Relaxed surfaces of Si3Zr3Se2Te (P4/nmm)

Miller indices refer to the conventional cell with roughly a = 3.6 Å, c = 27.2 Å. A slab's termination, or an adsorbate's site, needn't be the most stable one. Unless it was free, the lattice is the bulk crystal's, which may come from another functional.

A (001) slab (4 Se, 6 Si, 2 Te and 6 Zr atoms), relaxed in r2SCAN+rVV10:
18
Lattice="3.6404 0 0 0 3.6404 0 0 0 38.8619" pbc="T T F"
Te 0 1.82 7.498
Zr 1.82 0 8.912
Si 0 0 11.038
Si 1.82 1.82 11.038
Zr 0 1.82 13.198
Se 1.82 0 14.196
Se 0 1.82 16.275
Zr 1.82 0 17.28
Si 0 0 19.431
Si 1.82 1.82 19.431
Zr 0 1.82 21.582
Se 1.82 0 22.587
Se 0 1.82 24.666
Zr 1.82 0 25.664
Si 0 0 27.824
Si 1.82 1.82 27.824
Zr 0 1.82 29.95
Te 1.82 0 31.364

A (113) slab (20 Se, 30 Si, 10 Te and 30 Zr atoms), relaxed in r2SCAN+rVV10:
90
Lattice="5.1483 0 0 2.5741 28.0221 0 0 0 26.5138" pbc="T T F"
Te 3.861 10.412 7.188
Se 1.287 1.869 7.731
Zr 1.287 9.454 7.787
Se 6.435 21.28 7.801
Zr 3.861 1.018 7.986
Zr 3.861 20.445 8.064
Si 2.604 7.137 8.33
Si 5.118 7.137 8.33
Se 3.861 3.892 8.442
Te 6.435 14.474 8.41
Si 2.597 26.644 8.404
Si 5.125 26.644 8.404
Si 2.569 18.045 8.501
Si 5.154 18.045 8.501
Se 3.861 23.333 8.496
Zr 1.287 4.742 8.904
Zr 3.861 15.641 9.026
Zr 6.435 24.194 8.963
Zr 3.861 8.932 10.042
Zr 1.287 0.331 10.227
Zr 6.435 19.726 10.303
Te 1.287 10.398 10.399
Se 3.861 1.296 10.554
Se 3.861 20.69 10.629
Si 2.554 6.547 10.716
Si 5.169 6.547 10.716
Si 2.558 25.924 10.775
Si 5.164 25.924 10.775
Si 2.592 17.268 10.862
Si 5.13 17.268 10.862
Se 1.287 3.177 11.025
Te 3.861 13.515 11.032
Se 6.435 22.569 11.072
Zr 3.861 4.117 11.313
Zr 6.435 14.833 11.43
Zr 3.861 23.495 11.367
Zr 1.287 8.253 12.571
Zr 6.435 27.589 12.687
Zr 3.861 18.93 12.757
Se 1.287 0.52 12.935
Te 3.861 9.584 12.921
Se 6.435 19.891 13.003
Si 2.583 5.85 13.19
Si 5.14 5.85 13.19
Si 2.566 16.497 13.324
Si 5.157 16.497 13.324
Si 2.586 25.185 13.257
Si 5.136 25.185 13.257
Se 3.861 2.456 13.511
Te 1.287 12.763 13.593
Se 3.861 21.827 13.579
Zr 1.287 3.417 13.757
Zr 6.435 22.78 13.827
Zr 3.861 14.094 13.943
Zr 3.861 7.514 15.084
Zr 3.861 26.874 15.147
Zr 6.435 18.23 15.201
Se 6.435 27.8 15.442
Te 1.287 8.832 15.482
Se 3.861 19.17 15.489
Si 2.556 5.079 15.652
Si 5.167 5.079 15.652
Si 2.558 24.445 15.738
Si 5.164 24.445 15.738
Si 2.595 15.8 15.797
Si 5.128 15.8 15.797
Se 1.287 1.657 15.885
Se 6.435 21.051 15.96
Te 3.861 11.949 16.114
Zr 3.861 2.621 16.211
Zr 3.861 22.016 16.287
Zr 1.287 13.415 16.472
Zr 1.287 6.706 17.488
Zr 3.861 17.605 17.609
Zr 6.435 26.175 17.551
Si 2.58 4.302 18.012
Si 5.143 4.302 18.012
Se 3.861 27.036 18.018
Te 3.861 7.873 18.104
Se 6.435 18.455 18.072
Si 2.597 23.725 18.109
Si 5.125 23.725 18.109
Si 2.544 15.21 18.184
Si 5.178 15.21 18.184
Zr 1.287 1.902 18.45
Zr 6.435 21.329 18.527
Se 3.861 1.067 18.713
Zr 3.861 12.893 18.726
Se 3.861 20.478 18.783
Te 1.287 11.935 19.326

A (112) slab (20 Se, 30 Si, 10 Te and 30 Zr atoms), relaxed in r2SCAN+rVV10:
90
Lattice="5.1483 0 0 0 27.4245 0 0 0 27.0645" pbc="T T F"
Te 1.287 15.483 6.989
Se 1.287 2.219 7.574
Si 2.578 7.52 7.718
Si 5.144 7.52 7.718
Zr 3.861 1.396 7.909
Zr 3.861 16.125 7.94
Se 3.861 4.28 8.077
Zr 1.287 5.185 8.437
Se 3.861 21.096 8.492
Si 0.02 26.474 8.565
Si 2.554 26.474 8.565
Zr 1.287 20.285 8.82
Se 1.287 23.186 8.964
Zr 3.861 9.444 9.189
Te 1.287 10.791 9.17
Zr 3.861 24.095 9.356
Si 2.58 17.925 9.464
Si 5.143 17.925 9.464
Te 3.861 14.105 9.867
Si 2.575 7.155 10.102
Si 5.148 7.155 10.102
Zr 1.287 0.927 10.214
Zr 1.287 15.544 10.237
Se 3.861 1.921 10.441
Se 1.287 3.838 10.734
Zr 3.861 4.799 10.914
Si 2.589 25.986 10.995
Si 5.134 25.986 10.995
Zr 3.861 19.748 11.138
Se 1.287 20.715 11.35
Se 3.861 22.666 11.613
Zr 1.287 9.085 11.694
Zr 1.287 23.628 11.813
Si 0 17.337 11.943
Si 2.574 17.337 11.943
Te 3.861 10.434 11.962
Te 1.287 13.628 12.494
Si 0 6.725 12.624
Si 2.574 6.725 12.624
Zr 3.861 0.404 12.733
Zr 3.861 14.981 12.781
Se 1.287 1.381 12.895
Se 3.861 3.377 13.26
Zr 1.287 4.358 13.432
Si 0.016 25.492 13.532
Si 2.559 25.492 13.532
Zr 1.287 19.201 13.633
Se 3.861 20.182 13.805
Se 1.287 22.178 14.17
Zr 3.861 8.578 14.284
Zr 3.861 23.155 14.331
Si 0 16.834 14.44
Si 2.574 16.834 14.44
Te 1.287 9.93 14.57
Si 0 6.222 15.121
Si 2.574 6.222 15.121
Te 3.861 13.124 15.102
Zr 1.287 27.355 15.252
Zr 1.287 14.474 15.37
Se 3.861 0.893 15.452
Se 1.287 2.843 15.715
Zr 3.861 3.81 15.926
Si 2.589 24.997 16.07
Si 5.134 24.997 16.07
Zr 3.861 18.76 16.151
Se 1.287 19.72 16.331
Se 3.861 21.638 16.624
Zr 1.287 8.015 16.828
Zr 1.287 22.631 16.85
Si 2.575 16.404 16.962
Si 5.148 16.404 16.962
Te 3.861 9.454 17.197
Si 2.58 5.634 17.601
Si 5.143 5.634 17.601
Zr 3.861 26.888 17.709
Te 1.287 12.768 17.895
Zr 3.861 14.114 17.876
Se 1.287 0.373 18.1
Zr 1.287 3.273 18.245
Si 0.02 24.509 18.5
Si 2.554 24.509 18.5
Se 3.861 2.463 18.573
Zr 1.287 18.374 18.628
Se 3.861 19.278 18.987
Zr 3.861 7.433 19.125
Zr 3.861 22.163 19.156
Si 2.578 16.039 19.347
Si 5.144 16.039 19.347
Se 1.287 21.34 19.491
Te 1.287 8.076 20.075

A (112) slab (20 Se, 30 Si, 10 Te and 30 Zr atoms), relaxed in r2SCAN+rVV10:
90
Lattice="5.1483 0 0 0 27.4245 0 0 0 27.6418" pbc="T T F"
Se 3.857 22.118 7.568
Te 1.287 11.22 7.81
Si 5.089 27.41 7.798
Zr 1.286 21.276 7.874
Se 1.29 24.327 7.979
Zr 3.862 10.319 8.494
Si 2.58 18.946 8.517
Si 5.14 18.945 8.517
Zr 3.872 25.058 8.486
Te 3.86 15.391 8.741
Se 3.851 2.734 9.081
Si 0.03 8.054 9.226
Si 2.545 8.055 9.224
Zr 1.271 1.873 9.305
Zr 1.286 16.597 9.26
Se 1.289 4.816 9.592
Zr 3.86 5.72 9.995
Si 2.581 26.956 10.045
Si 0.003 26.941 10.113
Zr 3.86 20.767 10.18
Se 1.285 21.762 10.394
Se 3.861 23.651 10.714
Zr 1.288 9.986 10.78
Si 0.019 18.379 10.945
Si 2.554 18.379 10.946
Zr 1.287 24.605 10.893
Te 3.862 11.482 11.016
Te 1.286 14.656 11.441
Zr 3.865 1.41 11.692
Si 2.595 7.662 11.651
Si 5.13 7.662 11.652
Zr 3.861 16.006 11.725
Se 1.289 2.359 11.905
Se 3.863 4.319 12.238
Zr 1.289 5.285 12.439
Si 0 26.46 12.601
Si 2.576 26.469 12.559
Zr 1.286 20.201 12.694
Se 3.862 21.174 12.866
Se 1.293 23.151 13.245
Zr 3.862 9.519 13.352
Zr 3.863 24.116 13.416
Si 2.584 17.831 13.467
Si 5.137 17.831 13.466
Te 1.288 10.881 13.592
Te 3.86 14.128 14.05
Zr 1.285 0.892 14.226
Si 0.012 7.177 14.175
Si 2.564 7.178 14.175
Zr 1.286 15.489 14.29
Se 3.855 1.857 14.396
Se 1.286 3.835 14.776
Zr 3.862 4.807 14.948
Si 0 25.973 15.041
Si 2.572 25.964 15.083
Zr 3.859 19.723 15.203
Se 1.285 20.69 15.404
Se 3.859 22.649 15.737
Zr 1.288 9.002 15.917
Zr 1.284 23.598 15.949
Si 0.018 17.346 15.99
Si 2.553 17.346 15.991
Te 3.862 10.352 16.201
Te 1.286 13.527 16.626
Zr 3.862 0.403 16.749
Si 2.595 6.63 16.696
Si 5.129 6.629 16.697
Se 1.287 1.358 16.928
Zr 3.86 15.022 16.862
Se 3.863 3.247 17.248
Zr 1.288 4.241 17.461
Si 5.145 25.492 17.529
Zr 1.288 19.288 17.647
Si 2.567 25.477 17.597
Se 3.86 20.192 18.05
Zr 3.877 23.136 18.337
Zr 3.863 8.412 18.382
Si 2.603 16.954 18.418
Si 5.118 16.954 18.416
Se 1.297 22.274 18.561
Te 1.288 9.618 18.901
Si 0.008 6.063 19.125
Si 2.569 6.062 19.125
Zr 1.287 14.689 19.148
Zr 1.276 27.375 19.156
Se 3.858 0.681 19.663
Zr 3.862 3.732 19.768
Te 3.861 13.788 19.832
Si 0.059 25.023 19.844
Se 1.291 2.89 20.074

A (111) slab (16 Se, 24 Si, 8 Te and 24 Zr atoms), relaxed in r2SCAN+rVV10:
72
Lattice="5.1483 0 0 2.5741 27.0597 0 0 0 24.8413" pbc="T T F"
Se 3.861 2.954 7.501
Se 1.287 5.182 7.747
Si 2.583 18.622 7.811
Si 5.14 18.622 7.811
Zr 1.287 2.178 7.897
Te 3.861 11.038 7.941
Zr 3.861 5.855 8.283
Te 6.435 15.083 8.372
Zr 1.287 10.103 8.622
Zr 3.861 16.373 8.723
Si 2.57 26.931 8.658
Si 5.152 26.931 8.658
Se 3.861 21.672 9.019
Zr 6.435 20.687 9.148
Se 6.435 23.676 9.242
Si 2.573 7.933 9.567
Si 5.15 7.933 9.567
Zr 3.861 24.588 9.616
Zr 3.861 1.85 10.208
Si 2.577 18.341 10.213
Si 5.146 18.341 10.213
Se 1.287 2.831 10.371
Se 3.861 4.73 10.579
Zr 1.287 5.699 10.649
Zr 3.861 9.987 10.99
Te 1.287 11.449 11.07
Te 3.861 14.665 11.137
Si 2.588 26.611 11.127
Si 5.135 26.611 11.127
Zr 6.435 16.053 11.232
Zr 3.861 20.402 11.605
Se 6.435 21.36 11.736
Se 3.861 23.323 11.967
Zr 6.435 24.296 12.039
Si 2.577 7.759 12.089
Si 5.145 7.759 12.089
Zr 1.287 1.539 12.802
Si 2.577 18.077 12.752
Si 5.145 18.077 12.752
Se 3.861 2.512 12.874
Se 1.287 4.475 13.105
Zr 3.861 5.433 13.236
Zr 1.287 9.782 13.61
Te 3.861 11.17 13.705
Si 2.56 26.284 13.715
Si 5.162 26.284 13.715
Te 6.435 14.387 13.771
Zr 3.861 15.848 13.851
Zr 6.435 20.136 14.193
Se 3.861 21.105 14.263
Se 6.435 23.004 14.471
Si 2.577 7.495 14.628
Si 5.146 7.495 14.628
Zr 3.861 23.985 14.633
Zr 3.861 1.247 15.225
Si 2.573 17.903 15.274
Si 5.15 17.903 15.274
Se 1.287 2.16 15.599
Zr 1.287 5.149 15.693
Se 3.861 4.163 15.822
Zr 3.861 9.462 16.119
Zr 6.435 15.733 16.22
Si 2.578 25.964 16.183
Si 5.144 25.964 16.183
Te 1.287 10.753 16.469
Zr 3.861 19.98 16.558
Te 3.861 14.798 16.9
Zr 6.435 23.657 16.944
Si 2.583 7.213 17.03
Si 5.14 7.213 17.03
Se 6.435 20.654 17.095
Se 3.861 22.881 17.34

A (110) slab (16 Se, 24 Si, 8 Te and 24 Zr atoms), relaxed in r2SCAN+rVV10:
72
Lattice="5.1483 0 0 0 26.937 0 0 0 25.2965" pbc="T T F"
Si 0.133 8.216 7.737
Si 5.016 18.721 7.737
Si 2.574 0 7.772
Te 1.182 11.002 8.133
Te 3.966 15.935 8.133
Se 1.266 2.986 8.547
Se 3.854 5.222 8.535
Se 1.294 21.715 8.535
Se 3.882 23.951 8.547
Zr 3.829 2.144 8.889
Zr 1.289 6.01 8.916
Zr 3.748 10.12 8.874
Zr 1.4 16.817 8.874
Zr 3.859 20.927 8.916
Zr 1.319 24.793 8.889
Si 0 0 10.068
Si 2.574 0 10.146
Si 5.092 8.145 10.142
Si 0.057 18.792 10.142
Si 2.526 8.127 10.165
Si 2.622 18.81 10.165
Te 3.803 11.75 11.272
Te 1.345 15.187 11.272
Zr 1.28 2.138 11.358
Se 3.853 3.105 11.351
Se 1.275 5.04 11.361
Zr 3.849 6.009 11.368
Zr 1.223 10.302 11.356
Zr 3.926 16.635 11.356
Zr 1.299 20.928 11.368
Se 3.874 21.897 11.361
Se 1.295 23.832 11.351
Zr 3.868 24.799 11.358
Si 0 0 12.597
Si 2.54 8.201 12.615
Si 2.608 18.736 12.615
Si 2.574 0 12.7
Si 5.114 8.201 12.682
Si 0.034 18.736 12.682
Zr 3.854 2.138 13.939
Se 1.279 3.105 13.946
Se 3.849 5.04 13.935
Zr 1.275 6.009 13.929
Zr 3.797 10.302 13.94
Zr 1.351 16.635 13.94
Zr 3.873 20.928 13.929
Se 1.299 21.897 13.935
Se 3.869 23.832 13.946
Zr 1.294 24.799 13.939
Te 1.229 11.75 14.024
Te 3.919 15.187 14.024
Si 5.1 8.127 15.132
Si 0.048 18.81 15.132
Si 0 0 15.151
Si 2.574 0 15.228
Si 2.518 8.145 15.155
Si 2.631 18.792 15.155
Zr 1.255 2.144 16.408
Zr 3.863 6.01 16.381
Zr 1.174 10.12 16.423
Zr 3.974 16.817 16.423
Zr 1.285 20.927 16.381
Zr 3.893 24.793 16.408
Se 3.84 2.986 16.75
Se 1.308 23.951 16.75
Se 1.28 5.222 16.762
Se 3.868 21.715 16.762
Te 3.756 11.002 17.164
Te 1.392 15.935 17.164
Si 0 0 17.524
Si 2.707 8.216 17.56
Si 2.442 18.721 17.56

A (103) slab (16 Se, 24 Si, 8 Te and 24 Zr atoms), relaxed in r2SCAN+rVV10 with the first 26 atoms held:
72
Lattice="3.6404 0 0 0 29.0667 0 0 0 28.4171" pbc="T T F"
Zr 0 3.74 12.035
Zr 1.82 8.397 11.959
Zr 1.82 28.321 12.181
Zr 0 23.657 12.254
Zr 1.82 19.172 12.399
Zr 0 14.515 12.476
Si 1.82 5.743 12.847
Si 1.82 25.647 13.061
Se 1.82 2.129 13.346
Si 1.82 16.485 13.274
Te 1.82 12.539 13.638
Se 1.82 22.037 13.561
Te 0 9.005 14.17
Se 0 28.574 14.247
Si 0 5.059 14.534
Se 0 19.415 14.462
Si 0 24.963 14.748
Si 0 15.801 14.961
Zr 1.82 7.029 15.333
Zr 0 2.372 15.409
Zr 0 22.29 15.628
Zr 1.82 26.953 15.554
Zr 0 13.147 15.849
Zr 1.82 17.804 15.773
Si 1.82 4.375 16.221
Si 1.82 24.279 16.434
Se 0 2.297 7.419
Se 0 22.375 7.613
Si 0 7.429 7.842
Si 0 27.556 8.039
Si 0 18.621 8.304
Zr 1.82 9.321 8.588
Zr 1.82 0.705 8.761
Zr 0 4.834 8.756
Zr 1.82 20.823 8.975
Zr 0 24.972 8.962
Zr 0 16.126 9.194
Si 1.82 6.886 9.47
Si 1.82 27.036 9.616
Si 1.82 18.05 9.862
Se 1.82 3.376 10.041
Te 1.82 14.037 10.082
Se 1.82 23.424 10.22
Te 0 10.362 10.551
Se 0 0.841 10.839
Se 0 20.845 11.068
Si 0 6.378 11.197
Si 0 26.32 11.402
Si 0 17.195 11.64
Si 1.82 15.162 16.622
Se 1.82 0.722 16.777
Se 1.82 20.713 16.967
Te 1.82 11.281 17.248
Se 0 27.196 17.599
Te 0 7.517 17.682
Si 0 3.589 17.833
Se 0 18.184 17.78
Si 0 23.576 18.198
Si 0 14.598 18.386
Zr 1.82 5.454 18.747
Zr 0 0.713 18.884
Zr 1.82 25.627 18.853
Zr 1.82 16.68 19.027
Zr 0 20.827 19.058
Si 1.82 2.908 19.457
Zr 0 12.032 19.452
Si 1.82 23.064 19.776
Si 1.82 14.19 20
Se 1.82 28.252 20.222
Se 1.82 19.27 20.396
Te 0 4.531 20.976
Te 1.82 10.493 21.066

A (101) slab (12 Se, 18 Si, 6 Te and 18 Zr atoms), relaxed in r2SCAN+rVV10:
54
Lattice="3.6404 0 0 0 27.1818 0 0 0 25.425" pbc="T T F"
Se 0 21.51 7.22
Si 0 7.397 7.749
Te 1.82 16.101 7.896
Zr 1.82 9.401 8.06
Zr 0 24.233 8.104
Si 1.82 26.282 8.231
Se 0 2.443 8.419
Si 0 18.127 8.895
Zr 1.82 20.37 8.912
Zr 0 5.079 9.233
Si 1.82 7.228 9.462
Se 1.82 23.089 9.649
Te 0 10.853 9.736
Si 0 26.216 9.924
Zr 1.82 1.237 10.124
Zr 0 15.89 10.273
Si 1.82 17.94 10.625
Se 1.82 4.025 10.845
Se 0 20.924 10.962
Si 0 7.097 11.281
Zr 1.82 9.204 11.534
Zr 0 23.848 11.577
Te 1.82 14.145 11.833
Si 1.82 25.973 11.812
Se 0 1.83 12.18
Si 0 17.637 12.401
Zr 1.82 19.775 12.673
Zr 0 4.725 12.752
Si 1.82 6.864 13.024
Se 1.82 22.67 13.245
Te 0 10.355 13.592
Si 0 25.709 13.613
Zr 1.82 0.652 13.848
Zr 0 15.297 13.891
Si 1.82 17.403 14.144
Se 1.82 3.576 14.463
Se 0 20.476 14.58
Si 0 6.56 14.8
Zr 1.82 8.611 15.152
Zr 0 23.263 15.301
Si 1.82 25.466 15.501
Te 1.82 13.647 15.689
Se 0 1.411 15.776
Si 0 17.272 15.963
Zr 1.82 19.421 16.192
Zr 0 4.13 16.513
Si 1.82 6.374 16.53
Se 1.82 22.057 17.006
Si 0 25.401 17.194
Zr 1.82 0.267 17.321
Zr 0 15.099 17.365
Te 0 8.399 17.529
Si 1.82 17.103 17.675
Se 1.82 2.991 18.205

A (103) slab (16 Se, 24 Si, 8 Te and 24 Zr atoms), relaxed in r2SCAN+rVV10 with the first 26 atoms held:
72
Lattice="3.6404 0 0 0 29.0667 0 0 0 27.9631" pbc="T T F"
Si 0 15.801 11.665
Zr 1.82 7.029 12.037
Zr 0 2.372 12.113
Zr 0 22.29 12.331
Zr 1.82 26.953 12.258
Zr 1.82 17.804 12.477
Zr 0 13.147 12.553
Si 1.82 4.375 12.925
Si 1.82 24.279 13.138
Se 1.82 0.761 13.424
Si 1.82 15.117 13.352
Se 1.82 20.669 13.638
Te 1.82 11.171 13.716
Te 0 7.637 14.247
Se 0 27.206 14.325
Se 0 18.047 14.539
Si 0 3.691 14.611
Si 0 23.596 14.825
Si 0 14.434 15.039
Zr 1.82 5.661 15.41
Zr 0 1.004 15.486
Zr 1.82 25.585 15.632
Zr 0 20.922 15.705
Zr 0 11.779 15.927
Zr 1.82 16.436 15.85
Si 1.82 3.007 16.298
Te 0 9.709 6.837
Se 0 0.9 7.492
Se 0 20.983 7.695
Si 0 5.987 7.884
Si 0 26.164 8.113
Zr 1.82 8.143 8.434
Si 0 17.225 8.372
Zr 1.82 28.403 8.828
Zr 0 3.493 8.856
Zr 0 23.592 9.042
Zr 1.82 19.431 9.051
Zr 0 14.71 9.239
Si 1.82 5.578 9.495
Si 1.82 25.658 9.692
Si 1.82 16.649 9.928
Se 1.82 1.991 10.105
Te 1.82 12.647 10.176
Se 1.82 22.04 10.297
Te 0 8.894 10.635
Se 0 28.527 10.916
Se 0 19.464 11.147
Si 0 5.013 11.264
Si 0 24.948 11.481
Si 1.82 22.927 16.482
Si 1.82 13.795 16.699
Se 1.82 28.411 16.817
Se 1.82 19.348 17.047
Te 1.82 9.914 17.328
Se 0 25.835 17.666
Te 0 6.162 17.787
Se 0 16.817 17.858
Si 0 2.16 18.036
Si 0 22.217 18.272
Si 0 13.231 18.468
Zr 1.82 4.098 18.724
Zr 1.82 24.283 18.921
Zr 0 28.444 18.912
Zr 1.82 15.316 19.107
Zr 0 19.472 19.135
Zr 0 10.665 19.529
Si 1.82 1.584 19.591
Si 1.82 21.711 19.85
Si 1.82 12.822 20.079
Se 1.82 26.892 20.268
Se 1.82 17.908 20.471
Te 1.82 9.099 21.126

A (110) slab (16 Se, 24 Si, 8 Te and 24 Zr atoms), relaxed in r2SCAN+rVV10 with the first 36 atoms held:
72
Lattice="5.1483 0 0 0 26.937 0 0 0 26.5836" pbc="T T F"
Zr 1.287 2.147 11.361
Se 3.861 3.158 11.361
Se 1.287 5.249 11.361
Zr 3.861 6.25 11.361
Zr 1.287 10.537 11.361
Te 3.861 11.931 11.361
Te 1.287 15.006 11.361
Zr 3.861 16.4 11.361
Zr 1.287 20.687 11.361
Se 3.861 21.688 11.361
Se 1.287 23.779 11.361
Zr 3.861 24.79 11.361
Si 0 0 12.648
Si 2.574 0 12.648
Si 0 8.41 12.648
Si 2.574 8.41 12.648
Si 0 18.527 12.648
Si 2.574 18.527 12.648
Zr 3.861 2.147 13.935
Se 1.287 3.158 13.935
Se 3.861 5.249 13.935
Zr 1.287 6.25 13.935
Zr 3.861 10.537 13.935
Te 1.287 11.931 13.935
Te 3.861 15.006 13.935
Zr 1.287 16.4 13.935
Zr 3.861 20.687 13.935
Se 1.287 21.688 13.935
Se 3.861 23.779 13.935
Zr 1.287 24.79 13.935
Si 0 0 15.222
Si 2.574 0 15.222
Si 0 8.41 15.222
Si 2.574 8.41 15.222
Si 0 18.527 15.222
Si 2.574 18.527 15.222
Si 0 0 7.686
Si 2.574 0 7.686
Se 3.861 5.506 8.531
Se 1.287 21.431 8.531
Se 1.287 3.208 8.671
Se 3.861 23.729 8.671
Zr 3.861 2.2 8.86
Zr 1.287 24.737 8.86
Zr 1.287 6.19 9.008
Zr 3.861 20.747 9.008
Si 0 0 10.1
Si 2.574 0 10.1
Si 0.016 8.4 10.153
Si 2.559 8.4 10.153
Si 2.59 18.537 10.153
Si 5.133 18.537 10.153
Zr 1.287 2.221 16.298
Zr 3.861 24.716 16.298
Zr 3.861 6.125 16.415
Zr 1.287 20.812 16.415
Zr 1.287 10.49 16.534
Zr 3.861 16.447 16.534
Se 1.287 5.166 16.628
Te 3.861 11.982 16.621
Te 1.287 14.954 16.621
Se 3.861 21.771 16.628
Se 3.861 2.981 16.745
Se 1.287 23.956 16.745
Si 0.028 8.263 17.664
Si 2.546 8.263 17.664
Si 2.602 18.674 17.664
Si 5.12 18.674 17.664
Zr 3.861 10.32 18.844
Zr 1.287 16.616 18.844
Te 1.287 11.013 19.718
Te 3.861 15.924 19.718
